Relaxed structures from a DFT study of the midpoint of the slip by 1/6[11-2] on (111) in a random fcc Cu0.917Mg0.083 alloy

They can include metastable forms and reference structures, such as a clean host or a free molecule. Learned potentials proposed many of the starting structures, and made any amorphous part.

The alloy (Cu66Mg6), relaxed in r2SCAN with the slip held at 50% of its length:
72
Lattice="7.6897 -4.4396 0 0 8.8793 0 -0.6408 0.37 12.6099" pbc="T T T"
Cu 4.461 -1.121 1.069
Mg 5.731 1.135 1.14
Cu 5.831 5.496 1.138
Cu 3.137 5.557 1.112
Cu 7.067 -1.168 1.226
Cu 0.678 1.079 1.199
Cu 7.093 3.326 1.22
Cu 1.899 3.356 1.235
Cu 4.428 3.432 1.229
Cu 0.653 5.531 1.235
Cu 3.153 1.189 1.285
Cu 1.923 7.725 1.294
Mg 4.451 6.249 3.185
Cu 7.107 -2.626 3.253
Cu 0.662 -0.376 3.295
Cu 3.238 -0.336 3.269
Cu 5.789 -0.329 3.295
Cu 1.91 1.85 3.304
Cu 4.466 1.883 3.347
Cu 7.06 1.875 3.336
Cu 3.135 4.025 3.317
Cu 5.779 4.015 3.269
Cu 0.603 4.081 3.294
Cu 1.866 6.276 3.333
Cu 1.968 0.348 5.312
Cu 0.717 2.65 5.327
Cu 7.026 4.738 5.306
Cu 4.486 0.383 5.377
Cu 7.099 0.445 5.392
Cu 3.19 2.57 5.416
Cu 5.754 2.574 5.395
Cu 4.457 4.732 5.396
Cu 1.937 4.838 5.391
Cu 3.181 7.039 5.406
Cu 0.652 7.065 5.414
Mg 5.843 -1.845 5.463
Mg 0.669 1.092 7.381
Cu 4.491 -1.11 7.52
Cu 7.102 -1.002 7.517
Cu 3.257 1.097 7.461
Cu 5.769 1.104 7.456
Cu 4.468 3.3 7.482
Cu 7.01 3.285 7.469
Cu 1.949 3.389 7.481
Cu 5.7 5.478 7.502
Cu 0.664 5.583 7.483
Cu 3.212 5.556 7.47
Cu 1.95 7.731 7.477
Cu 3.174 -0.364 9.512
Cu 5.75 -0.323 9.542
Cu 4.481 1.859 9.543
Cu 5.749 4.03 9.547
Cu 7.047 1.817 9.55
Cu 1.99 1.911 9.567
Cu 0.684 4.113 9.587
Cu 3.223 4.092 9.561
Cu 1.915 6.288 9.568
Cu 4.434 6.301 9.56
Cu 0.612 8.418 9.571
Mg 7.021 -2.565 9.668
Cu 4.507 0.361 11.527
Cu 5.806 2.605 11.574
Cu 1.935 4.78 11.643
Cu 4.492 4.805 11.63
Cu 3.199 6.972 11.598
Cu 5.694 -1.8 11.713
Mg 1.907 0.371 11.705
Cu 7.034 0.358 11.673
Cu 3.261 2.626 11.694
Cu 0.643 2.66 11.738
Cu 6.98 4.784 11.719
Cu 0.62 6.961 11.697

The alloy (Cu66Mg6), relaxed in r2SCAN with the slip held at 50% of its length:
72
Lattice="7.6897 -4.4396 0 0 8.8793 0 0 -0.7399 12.6072" pbc="T T T"
Cu 6.441 -3.681 1.043
Cu 3.781 5.174 1.003
Cu 5.057 -1.53 1.123
Cu 0.011 2.908 1.123
Cu 2.577 2.962 1.138
Cu 5.112 3.052 1.122
Cu 1.293 5.131 1.13
Cu 0.034 7.455 1.137
Cu 2.55 -1.532 1.176
Mg 6.4 0.749 1.176
Cu 1.287 0.766 1.153
Cu 3.822 0.762 1.2
Cu 6.431 -1.385 3.244
Cu 0.035 0.717 3.228
Mg 5.082 5.132 3.159
Cu 3.85 -1.436 3.286
Cu 2.544 0.725 3.284
Cu 3.803 2.866 3.289
Cu 6.41 2.879 3.259
Cu 1.267 2.985 3.254
Cu 2.527 5.197 3.262
Cu 1.288 7.397 3.278
Cu 5.09 0.739 3.388
Cu 0.048 5.208 3.362
Cu 2.604 -0.759 5.311
Cu 1.354 1.546 5.295
Cu 7.662 3.629 5.287
Cu 2.581 3.738 5.343
Mg 6.48 -2.951 5.431
Cu 5.129 -0.737 5.388
Cu 3.825 1.459 5.418
Cu 6.398 1.46 5.399
Cu 5.096 3.618 5.379
Cu 0.052 3.77 5.382
Cu 3.823 5.927 5.389
Cu 1.305 5.959 5.403
Mg 1.306 -0.01 7.358
Cu 2.586 2.287 7.448
Cu 3.851 4.443 7.448
Cu 5.137 -2.228 7.509
Cu 3.901 -0.015 7.459
Cu 6.411 -0.008 7.46
Cu 5.11 2.183 7.478
Cu 7.654 2.176 7.453
Cu 0.043 2.329 7.497
Cu 6.336 4.362 7.484
Cu 1.306 4.478 7.461
Cu 2.599 6.625 7.464
Cu 3.829 -1.473 9.508
Cu 7.68 0.711 9.543
Cu 2.633 0.809 9.535
Cu 6.394 2.908 9.543
Cu 1.331 3.004 9.542
Cu 3.868 2.982 9.542
Cu 1.256 7.305 9.535
Mg 7.657 -3.673 9.64
Cu 6.369 -1.431 9.555
Cu 5.122 0.74 9.563
Cu 2.561 5.184 9.553
Cu 5.069 5.194 9.553
Mg 2.543 -0.743 11.645
Cu 5.13 -0.737 11.614
Cu 6.411 1.484 11.616
Cu 0.007 3.662 11.599
Cu 2.566 3.684 11.604
Cu 5.143 3.72 11.598
Cu 3.834 5.894 11.611
Cu 6.353 -2.909 11.694
Cu 1.304 1.539 11.699
Cu 3.895 1.525 11.669
Cu 7.65 3.649 11.671
Cu 1.244 5.835 11.667

The alloy (Cu66Mg6), relaxed in r2SCAN with the slip held at 50% of its length:
72
Lattice="7.6897 -4.4396 0 0 8.8793 0 0.6408 0.37 12.6026" pbc="T T T"
Cu 5.058 -1.481 1.069
Cu 7.676 -1.515 1.117
Cu 1.275 0.741 1.124
Mg 6.404 0.774 1.086
Cu 2.562 2.954 1.128
Cu 7.736 2.995 1.123
Cu 1.311 5.148 1.102
Cu 3.813 5.154 1.081
Cu 6.412 5.174 1.085
Cu 2.568 7.347 1.148
Cu 3.815 0.771 1.155
Cu 5.115 3.036 1.151
Cu 7.742 -2.996 3.13
Cu 3.858 -0.709 3.182
Cu 6.393 -0.69 3.185
Cu 2.543 1.477 3.19
Cu 7.711 1.505 3.241
Cu 3.775 3.646 3.235
Cu 1.224 3.703 3.176
Cu 6.465 3.665 3.221
Cu 2.498 5.889 3.217
Mg 5.102 5.886 3.231
Cu 1.337 8.129 3.177
Cu 5.107 1.52 3.267
Cu 0.585 0.267 5.256
Cu 3.242 0.37 5.27
Cu 2.027 2.68 5.273
Mg 7.115 -1.863 5.357
Cu 4.455 -1.807 5.424
Cu 5.762 0.376 5.358
Cu 7.015 2.544 5.372
Cu 4.481 2.581 5.401
Cu 5.743 4.711 5.433
Cu 0.709 4.878 5.351
Cu 3.241 4.861 5.36
Cu 1.934 7.06 5.357
Mg 1.942 1.101 7.318
Cu 4.541 1.089 7.435
Cu 7.055 1.096 7.432
Cu 3.237 3.394 7.443
Cu 1.943 5.589 7.447
Cu 0.595 7.726 7.425
Cu 6.987 -3.389 7.473
Cu 3.222 -1.142 7.451
Cu 5.79 -1.12 7.486
Cu 5.753 3.289 7.486
Cu 0.685 3.432 7.457
Cu 4.492 5.559 7.467
Cu 1.885 -0.461 9.507
Cu 4.468 -0.375 9.479
Cu 7.016 -0.327 9.523
Cu 5.762 1.847 9.536
Cu 3.277 1.915 9.514
Cu 7.029 4.031 9.53
Cu 1.978 4.114 9.522
Cu 4.508 4.092 9.549
Cu 0.625 6.263 9.515
Cu 5.714 -2.576 9.552
Mg 0.62 1.88 9.622
Cu 3.196 6.296 9.551
Cu 4.474 -1.894 11.615
Mg 3.183 0.363 11.607
Cu 5.77 0.368 11.56
Cu 7.047 2.613 11.578
Cu 0.656 4.769 11.561
Cu 3.216 4.799 11.617
Cu 5.779 4.829 11.616
Cu 1.876 6.954 11.643
Cu 7.001 -1.815 11.687
Cu 1.946 2.649 11.691
Cu 4.542 2.635 11.661
Cu 8.281 4.772 11.67

The alloy (Cu66Mg6), relaxed in r2SCAN with the slip held at 50% of its length:
72
Lattice="7.6897 -4.4396 0 0 8.8793 0 -0.6408 0.37 12.6084" pbc="T T T"
Cu 3.808 5.152 1.031
Cu 6.421 -3.708 1.055
Cu 5.057 -1.463 1.054
Cu 1.268 0.746 1.132
Cu 3.813 0.768 1.138
Mg 6.408 0.764 1.083
Cu -0.017 2.92 1.123
Cu 2.555 2.949 1.106
Cu 5.108 3.028 1.097
Cu 1.315 5.15 1.085
Cu 0.054 7.43 1.1
Cu 2.573 7.359 1.143
Cu 6.421 3.64 3.144
Mg 5.076 5.881 3.14
Cu 1.318 -0.747 3.174
Cu 3.846 -0.698 3.211
Cu 6.422 -0.697 3.229
Cu 0.04 1.464 3.171
Cu 2.568 1.469 3.175
Cu 5.105 1.505 3.233
Cu 3.792 3.644 3.184
Cu 1.254 3.716 3.156
Cu 0.027 5.941 3.223
Cu 2.507 5.907 3.193
Cu 1.382 2.277 5.167
Cu -0.006 8.79 5.153
Cu 2.537 0.023 5.282
Cu 5.091 0.039 5.294
Cu 3.85 2.218 5.296
Cu 6.422 2.174 5.268
Cu 5.146 4.348 5.319
Cu 0.076 4.48 5.304
Cu 2.62 4.465 5.253
Cu 1.286 6.669 5.289
Cu 3.768 6.694 5.322
Mg 6.448 -2.198 5.412
Mg 0.72 1.065 7.317
Cu 4.551 -1.14 7.435
Cu 3.302 1.078 7.419
Cu 5.77 1.139 7.426
Cu 6.998 3.318 7.386
Cu 1.915 3.381 7.384
Cu 3.186 5.53 7.442
Cu 0.644 5.608 7.445
Cu 2 7.699 7.416
Cu 7.064 -0.963 7.518
Cu 4.438 3.304 7.455
Cu 5.654 5.484 7.503
Cu 3.191 -0.372 9.453
Cu 5.718 -0.32 9.527
Cu 7.035 1.824 9.506
Cu 1.999 1.917 9.493
Cu 4.478 1.855 9.526
Cu 5.751 4.02 9.516
Cu 0.704 4.113 9.522
Cu 3.223 4.092 9.522
Cu 1.916 6.295 9.539
Cu 4.421 6.314 9.54
Cu 0.615 8.407 9.485
Mg 7.028 -2.567 9.605
Cu 7.064 0.327 11.558
Mg 1.897 0.365 11.595
Cu 4.484 0.377 11.554
Cu 3.252 2.637 11.637
Cu 5.769 2.606 11.569
Cu 1.936 4.795 11.597
Cu 4.503 4.83 11.585
Cu 0.601 6.95 11.629
Cu 3.193 6.995 11.601
Cu 5.72 -1.81 11.678
Cu 0.655 2.645 11.683
Cu 7.005 4.765 11.652

The alloy (Cu66Mg6), relaxed in r2SCAN with the slip held at 50% of its length:
72
Lattice="7.6897 -4.4396 0 0 8.8793 0 0 -0.7399 12.61" pbc="T T T"
Cu 6.428 -3.712 1.037
Cu 5.058 -1.465 1.023
Cu 3.807 5.151 1.013
Cu 2.568 -1.524 1.128
Cu 7.675 -1.521 1.109
Cu 1.269 0.743 1.116
Cu 3.811 0.777 1.118
Mg 6.405 0.767 1.068
Cu 2.556 2.953 1.095
Cu 5.11 3.031 1.088
Cu 1.314 5.151 1.07
Cu 0.052 7.424 1.086
Mg 5.087 -3.001 3.108
Cu 6.421 3.642 3.141
Cu 1.304 -0.746 3.163
Cu 3.862 -0.703 3.155
Cu 6.428 -0.704 3.203
Cu 0.049 1.457 3.16
Cu 2.558 1.477 3.166
Cu 5.101 1.507 3.224
Cu 3.784 3.646 3.179
Cu 1.251 3.718 3.152
Cu 0.022 5.945 3.219
Cu 2.508 5.909 3.186
Cu 7.665 -4.516 5.182
Cu 2.598 -0.014 5.187
Cu 1.362 2.298 5.194
Cu 3.817 -2.202 5.289
Cu 5.124 0.012 5.261
Cu 3.829 2.197 5.29
Cu 6.394 2.195 5.267
Cu 5.097 4.352 5.282
Cu 0.054 4.507 5.284
Cu 2.585 4.476 5.254
Cu 1.296 6.692 5.282
Mg 6.489 -2.217 5.381
Mg 1.308 0.763 7.243
Cu 2.586 -1.502 7.347
Cu 3.897 0.712 7.339
Cu 6.413 0.724 7.345
Cu 7.653 2.914 7.328
Cu 6.334 -3.798 7.392
Cu 5.124 -1.476 7.405
Cu 5.112 2.904 7.363
Cu 2.606 3.035 7.355
Cu 1.308 5.216 7.36
Cu 3.857 5.193 7.352
Cu 0.044 3.06 7.452
Cu 1.256 7.32 9.443
Cu 3.829 -1.486 9.468
Cu 6.375 -1.438 9.515
Cu 5.12 0.747 9.49
Cu 7.68 0.713 9.482
Cu 2.638 0.804 9.504
Cu 6.38 2.923 9.48
Cu 1.344 2.992 9.521
Cu 3.862 2.987 9.509
Cu 2.556 5.187 9.507
Cu 5.066 5.206 9.521
Mg 7.663 -3.696 9.613
Cu 5.127 -0.729 11.535
Cu 6.408 1.497 11.542
Cu 0.015 3.661 11.55
Mg 2.534 -0.749 11.588
Cu 3.896 1.53 11.625
Cu 7.644 3.645 11.641
Cu 2.577 3.688 11.584
Cu 5.146 3.722 11.57
Cu 1.241 5.844 11.602
Cu 3.831 5.88 11.585
Cu 6.364 -2.921 11.665
Cu 1.297 1.536 11.677

The alloy (Cu66Mg6), relaxed in r2SCAN with the slip held at 50% of its length:
72
Lattice="7.6897 -4.4396 0 0 8.8793 0 0.6408 0.37 12.6087" pbc="T T T"
Cu 5.048 -1.458 1.019
Cu 2.54 2.938 1.032
Cu 3.796 5.15 0.978
Cu 6.419 5.17 1.038
Cu 7.691 -1.522 1.093
Cu 1.28 0.744 1.099
Cu 3.817 0.783 1.098
Mg 6.414 0.769 1.062
Cu 5.104 3.031 1.065
Cu 7.744 2.983 1.103
Cu 1.319 5.145 1.075
Cu 2.571 7.363 1.112
Cu 7.738 -2.987 3.139
Cu 3.863 -0.697 3.145
Cu 2.562 1.479 3.142
Cu 3.777 3.644 3.14
Cu 6.415 3.642 3.134
Cu 1.256 3.709 3.135
Mg 5.074 5.877 3.091
Cu 6.432 -0.709 3.186
Cu 5.109 1.507 3.21
Cu 7.715 1.506 3.216
Cu 2.506 5.916 3.172
Cu 1.308 8.138 3.157
Cu 2.599 -0.01 5.181
Cu 5.129 0.011 5.249
Cu 1.361 2.281 5.177
Cu 7.661 4.36 5.174
Cu 2.581 4.475 5.225
Cu 7.746 0.067 5.262
Cu 3.833 2.203 5.26
Cu 6.4 2.198 5.27
Cu 5.093 4.355 5.263
Cu 1.296 6.698 5.282
Cu 3.814 6.681 5.28
Mg 6.486 -2.222 5.354
Mg 1.293 0.727 7.249
Cu 3.9 0.726 7.309
Cu 6.416 0.728 7.336
Cu 5.111 2.918 7.341
Cu 2.593 3.026 7.304
Cu 1.308 5.219 7.339
Cu 3.846 5.188 7.322
Cu 5.141 -1.481 7.393
Cu 7.742 -1.372 7.403
Cu 7.663 2.918 7.356
Cu 6.334 5.094 7.381
Cu 2.586 7.371 7.35
Cu 3.833 -0.747 9.36
Cu 5.119 1.475 9.421
Cu 7.684 1.461 9.424
Cu 2.627 1.551 9.36
Cu 6.372 3.639 9.418
Cu 3.866 3.71 9.411
Cu 1.353 3.757 9.413
Cu 2.557 5.934 9.441
Cu 5.045 5.906 9.414
Cu 6.377 -0.699 9.457
Cu 1.29 8.089 9.504
Mg 7.645 -2.938 9.568
Cu 4.481 -1.893 11.538
Cu 5.789 0.404 11.541
Cu 7.07 2.627 11.537
Cu 0.656 4.782 11.538
Cu 3.188 4.77 11.541
Cu 5.778 4.831 11.545
Mg 3.196 0.36 11.551
Cu 1.867 2.595 11.569
Cu 4.538 2.639 11.581
Cu 1.894 6.941 11.64
Cu 7.007 -1.778 11.694
Cu 0.615 9.204 11.688

The alloy (Cu66Mg6), relaxed in r2SCAN with the slip held at 50% of its length:
72
Lattice="7.6895 -4.4395 0 0 8.8791 0 -0.6408 0.37 12.6098" pbc="T T T"
Cu 1.972 3.303 1.127
Cu 4.474 -1.138 1.233
Cu 7.027 -1.147 1.169
Cu 1.923 -1.022 1.169
Cu 0.605 1.135 1.162
Cu 3.247 1.087 1.153
Cu 4.515 3.314 1.195
Mg 0.666 5.561 1.176
Cu 3.261 5.562 1.179
Cu 5.747 5.557 1.203
Cu 5.72 1.063 1.309
Cu 7.027 3.435 1.317
Cu 3.228 4.124 3.208
Cu 4.48 -2.587 3.314
Cu 6.997 -2.617 3.296
Cu 3.242 -0.39 3.275
Cu 5.781 -0.406 3.294
Mg 1.924 1.852 3.277
Cu 4.529 1.867 3.296
Cu 0.579 4.053 3.283
Cu 5.743 4.073 3.326
Cu 1.957 6.359 3.29
Cu 0.617 8.466 3.298
Cu 7.039 1.845 3.356
Cu 1.862 0.285 5.343
Cu 4.509 0.364 5.308
Cu 3.271 2.611 5.349
Cu 3.241 -1.793 5.415
Cu 5.779 -1.848 5.39
Cu 7.012 0.344 5.382
Cu 5.755 2.591 5.404
Mg 1.928 4.808 5.377
Cu 4.531 4.845 5.374
Cu 7.036 4.796 5.382
Cu 0.586 7.035 5.401
Cu 0.619 2.529 5.454
Mg 3.123 1.052 7.373
Cu 5.803 1.093 7.431
Cu 4.482 3.403 7.441
Cu 5.762 -3.307 7.464
Cu 4.519 -1.129 7.486
Cu 7.058 -1.107 7.482
Cu 0.555 1.077 7.486
Cu 1.913 3.334 7.54
Cu 7.007 3.318 7.485
Cu 0.614 5.532 7.507
Cu 3.233 5.572 7.513
Cu 1.862 7.678 7.473
Cu 0.644 -0.362 9.538
Cu 5.797 4.142 9.549
Cu 4.498 -2.585 9.573
Cu 7.037 -2.568 9.56
Cu 3.179 -0.448 9.586
Cu 5.771 -0.396 9.551
Mg 4.475 1.849 9.582
Cu 1.843 1.851 9.594
Cu 7.109 1.857 9.555
Cu 0.647 4.069 9.562
Cu 3.197 4.101 9.579
Cu 1.945 6.266 9.553
Cu 5.778 -1.888 11.648
Cu 7.051 0.306 11.575
Cu 1.972 0.391 11.624
Cu 0.614 2.599 11.648
Cu 1.904 4.846 11.641
Cu 4.459 4.846 11.649
Cu 0.761 7.074 11.578
Cu 3.24 -1.855 11.669
Cu 4.503 0.305 11.737
Cu -0.572 0.397 11.651
Cu 3.107 2.644 11.688
Mg 5.817 2.632 11.795

The alloy (Cu66Mg6), relaxed in r2SCAN with the slip held at 50% of its length:
72
Lattice="7.6895 -4.4395 0 0 8.8791 0 0 -0.7399 12.6084" pbc="T T T"
Cu 1.267 0.785 1.02
Cu 3.919 0.76 1.043
Cu 6.383 -3.71 1.086
Cu 5.115 -1.527 1.13
Cu 7.649 -1.545 1.079
Cu 2.6 -1.385 1.133
Cu 2.578 2.915 1.136
Cu 3.87 5.157 1.144
Cu 6.383 0.646 1.214
Cu 5.122 2.975 1.185
Mg 1.259 5.211 1.153
Cu 0.037 7.548 1.21
Cu 7.645 -3.712 3.237
Cu 6.411 -1.481 3.237
Mg 2.55 0.741 3.212
Cu 1.22 3.009 3.225
Cu 3.876 -1.527 3.272
Cu 5.146 0.757 3.279
Cu 6.412 2.942 3.297
Cu 3.878 3.026 3.257
Cu 2.607 5.22 3.328
Cu 5.143 5.187 3.28
Cu 1.261 7.31 3.292
Cu 7.656 0.728 3.39
Cu 2.509 -0.819 5.318
Cu 5.154 -0.747 5.289
Cu 3.895 1.487 5.329
Cu 6.425 -2.952 5.351
Cu 7.653 -0.774 5.369
Cu 1.26 1.422 5.407
Cu 6.387 1.487 5.4
Mg 2.561 3.688 5.392
Cu 5.176 3.741 5.356
Cu 7.68 3.694 5.352
Cu 1.229 5.927 5.414
Cu 3.888 5.972 5.415
Mg 3.767 -0.065 7.358
Cu 6.449 -0.015 7.413
Cu 5.113 2.297 7.415
Cu 6.402 4.467 7.44
Cu 5.167 -2.24 7.47
Cu 1.198 -0.033 7.456
Cu 0.014 2.22 7.453
Cu 2.547 2.214 7.532
Cu 7.645 2.214 7.472
Cu 1.254 4.424 7.503
Cu 3.869 4.466 7.512
Cu 2.506 6.569 7.471
Cu 7.682 -3.671 9.533
Cu 6.421 -1.506 9.525
Cu 6.434 3.032 9.522
Cu 0.065 5.188 9.546
Cu 1.284 7.408 9.529
Cu 3.818 -1.565 9.581
Cu 2.488 0.738 9.586
Mg 5.127 0.742 9.554
Cu 1.28 2.963 9.554
Cu 3.836 2.985 9.555
Cu 2.574 5.157 9.565
Cu 5.134 5.182 9.565
Cu 6.401 -2.98 11.618
Cu 7.679 -0.787 11.589
Cu 0.042 -0.671 11.594
Cu 2.6 -0.711 11.617
Cu 1.278 1.526 11.631
Cu 2.57 3.703 11.621
Cu 5.108 3.713 11.628
Cu 1.371 5.986 11.611
Cu 5.134 -0.828 11.664
Cu 3.799 1.519 11.672
Cu 3.848 5.886 11.676
Mg 6.494 1.503 11.783

The alloy (Cu66Mg6), relaxed in r2SCAN with the slip held at 50% of its length:
72
Lattice="7.6895 -4.4395 0 0 8.8791 0 0.6408 0.37 12.6108" pbc="T T T"
Cu 5.142 -1.509 1.116
Cu 7.682 -1.545 1.129
Cu 2.606 -1.386 1.1
Cu 1.277 0.745 1.074
Cu 3.883 0.753 1.058
Cu 2.562 2.963 1.063
Cu 5.1 2.973 1.14
Mg 1.263 5.201 1.103
Cu 3.879 5.212 1.068
Cu 6.395 5.152 1.094
Cu 6.376 0.672 1.16
Cu 7.706 3.039 1.214
Cu 5.183 1.468 3.148
Cu 3.833 3.763 3.082
Cu 7.615 -3.012 3.197
Cu 3.916 -0.757 3.184
Cu 6.437 -0.783 3.19
Mg 2.562 1.496 3.221
Cu 6.366 3.687 3.236
Cu 5.111 5.914 3.206
Cu 2.58 6.003 3.17
Cu 1.27 8.109 3.228
Cu 7.672 1.482 3.285
Cu 1.259 3.712 3.297
Cu 4.503 2.584 5.213
Cu 3.122 0.244 5.327
Cu 5.799 0.366 5.258
Mg 3.224 4.815 5.33
Cu 5.839 4.871 5.342
Cu 4.543 -1.79 5.375
Cu 7.095 -1.835 5.35
Cu 0.627 0.364 5.356
Cu 7.014 2.6 5.378
Cu 0.602 4.796 5.396
Cu 1.834 7.014 5.369
Cu 1.925 2.537 5.493
Mg 4.403 1.066 7.309
Cu 7.046 -3.304 7.44
Cu 3.142 -1.207 7.444
Cu 7.085 1.095 7.408
Cu 5.748 3.404 7.372
Cu 5.802 -1.123 7.45
Cu 1.836 1.061 7.483
Cu 0.649 3.327 7.479
Cu 3.2 3.343 7.52
Cu 1.907 5.524 7.479
Cu 4.518 5.581 7.48
Cu 0.596 7.75 7.459
Cu 5.779 -2.578 9.55
Cu 1.921 -0.37 9.527
Cu 4.447 -0.441 9.548
Cu 7.051 -0.397 9.526
Cu 0.63 1.874 9.55
Mg 5.763 1.854 9.523
Cu 1.923 4.066 9.548
Cu 4.49 4.1 9.528
Cu 7.079 4.141 9.505
Cu 0.712 6.284 9.524
Cu 3.22 6.269 9.532
Cu 3.128 1.851 9.571
Cu 4.494 -1.861 11.637
Cu 7.045 -1.869 11.639
Cu 0.688 0.431 11.616
Cu 3.231 0.404 11.61
Cu 1.912 2.619 11.642
Cu 4.441 2.619 11.649
Cu 0.623 4.748 11.581
Cu 3.217 4.817 11.576
Cu 5.756 4.826 11.608
Cu 2.018 7.091 11.589
Cu 5.759 0.296 11.653
Mg 7.14 2.617 11.74

The alloy (Cu66Mg6), relaxed in r2SCAN with the slip held at 50% of its length:
72
Lattice="7.6895 -4.4395 0 0 8.8791 0 -0.6408 0.37 12.6064" pbc="T T T"
Cu 3.887 0.747 1.046
Cu 5.142 -1.509 1.105
Cu 2.603 -1.397 1.087
Cu 1.275 0.748 1.054
Cu -0.019 2.902 1.108
Cu 2.571 2.972 1.063
Cu 5.095 2.967 1.15
Mg 1.273 5.211 1.079
Cu 3.883 5.2 1.086
Cu 6.399 5.156 1.085
Cu 6.375 0.678 1.152
Cu 0.009 7.474 1.16
Cu 3.855 3.771 3.144
Cu 5.13 -2.957 3.189
Cu 3.898 -0.769 3.156
Cu 6.408 -0.764 3.201
Cu -0.056 1.455 3.196
Mg 2.556 1.492 3.195
Cu 5.186 1.469 3.171
Cu 1.208 3.702 3.218
Cu 6.404 3.697 3.193
Cu -0.014 5.917 3.237
Cu 2.594 5.976 3.206
Cu 1.256 8.093 3.164
Cu 2.541 -0.142 5.184
Cu 3.981 2.247 5.196
Cu 5.213 4.47 5.24
Cu 3.883 -2.21 5.317
Cu 6.398 -2.205 5.284
Cu 0.029 0 5.283
Cu 5.075 0.005 5.257
Cu 6.419 2.246 5.273
Cu -0.102 4.449 5.295
Mg 2.558 4.415 5.348
Cu 1.228 6.664 5.272
Cu 1.214 2.188 5.382
Mg 3.102 1.083 7.253
Cu 5.732 -3.306 7.414
Cu 7.067 -1.134 7.436
Cu 5.855 1.066 7.358
Cu 7.015 3.309 7.423
Cu 4.481 3.402 7.356
Cu 0.676 5.511 7.414
Cu 1.865 7.704 7.421
Cu 4.515 -1.12 7.456
Cu 0.52 1.078 7.481
Cu 3.222 5.597 7.52
Cu 1.882 3.327 7.567
Cu 7.033 -2.559 9.539
Cu 3.164 -0.44 9.532
Cu 5.779 -0.397 9.502
Mg 4.486 1.84 9.475
Cu 7.125 1.842 9.475
Cu 0.632 4.078 9.542
Cu 3.216 4.093 9.532
Cu 5.799 4.142 9.483
Cu 1.93 6.276 9.524
Cu 0.634 8.51 9.507
Cu 4.499 -2.577 9.556
Cu 1.846 1.843 9.569
Cu 7.095 -4.005 11.594
Cu 5.766 -1.865 11.622
Cu 4.481 0.293 11.628
Cu 7.03 0.317 11.563
Cu 1.95 0.398 11.594
Cu 0.636 2.626 11.63
Cu 3.164 2.613 11.636
Cu 1.943 4.817 11.563
Cu 4.479 4.827 11.607
Cu 3.21 7.013 11.632
Cu 0.726 7.091 11.564
Mg 5.843 2.613 11.704

The alloy (Cu66Mg6), relaxed in r2SCAN with the slip held at 50% of its length:
72
Lattice="7.6895 -4.4395 0 0 8.8791 0 0 -0.7399 12.6082" pbc="T T T"
Cu 1.28 0.747 1.03
Cu 3.891 0.747 1.023
Cu 2.572 2.975 1.033
Cu 6.398 -3.728 1.079
Cu 5.138 -1.518 1.095
Cu 7.67 -1.543 1.081
Cu 2.603 -1.39 1.065
Cu 5.096 2.967 1.138
Mg 1.269 5.216 1.053
Cu 3.882 5.203 1.06
Cu 6.371 0.678 1.152
Cu 0.013 7.478 1.165
Cu 3.89 -0.76 3.147
Cu 3.857 3.771 3.121
Cu 5.126 -2.961 3.191
Cu 7.64 -2.993 3.18
Cu 1.256 -0.78 3.168
Cu 6.419 -0.779 3.172
Mg 2.567 1.486 3.158
Cu 5.176 1.485 3.171
Cu 7.673 1.476 3.235
Cu 1.218 3.69 3.173
Cu 6.392 3.696 3.199
Cu 2.591 5.991 3.168
Cu 2.504 -0.087 5.217
Cu 5.143 -0.007 5.189
Cu 3.914 2.254 5.224
Cu 7.677 -4.451 5.263
Cu 3.884 -2.168 5.286
Cu 6.42 -2.225 5.279
Cu 7.649 -0.03 5.257
Cu 1.262 2.154 5.342
Cu 6.393 2.226 5.279
Mg 2.565 4.445 5.267
Cu 5.178 4.468 5.273
Cu 1.228 6.669 5.269
Mg 3.748 0.722 7.237
Cu 2.521 -1.577 7.343
Cu 6.449 0.736 7.287
Cu 7.664 2.94 7.347
Cu 6.405 -3.697 7.378
Cu 5.157 -1.497 7.364
Cu 7.688 -1.474 7.372
Cu 1.196 0.687 7.382
Cu 2.531 2.983 7.415
Cu 5.127 2.998 7.356
Cu 1.255 5.18 7.374
Cu 3.881 5.196 7.4
Cu 7.683 -3.674 9.529
Cu 3.805 -1.536 9.489
Cu 6.422 -1.547 9.507
Mg 5.142 0.696 9.502
Cu 2.492 0.763 9.54
Cu 1.28 2.964 9.51
Cu 3.851 2.988 9.502
Cu 6.436 3.036 9.486
Cu 0.061 5.173 9.486
Cu 2.571 5.175 9.481
Cu 5.13 5.184 9.532
Cu 1.269 7.43 9.479
Cu 7.669 -0.8 11.546
Cu 2.578 3.714 11.536
Cu 1.371 5.99 11.537
Cu 6.402 -2.991 11.616
Cu 5.126 -0.829 11.626
Cu 0.047 -0.678 11.587
Cu 2.597 -0.703 11.566
Cu 1.276 1.516 11.61
Cu 3.807 1.51 11.619
Cu 5.114 3.716 11.594
Cu 3.847 5.908 11.602
Mg 6.49 1.506 11.714
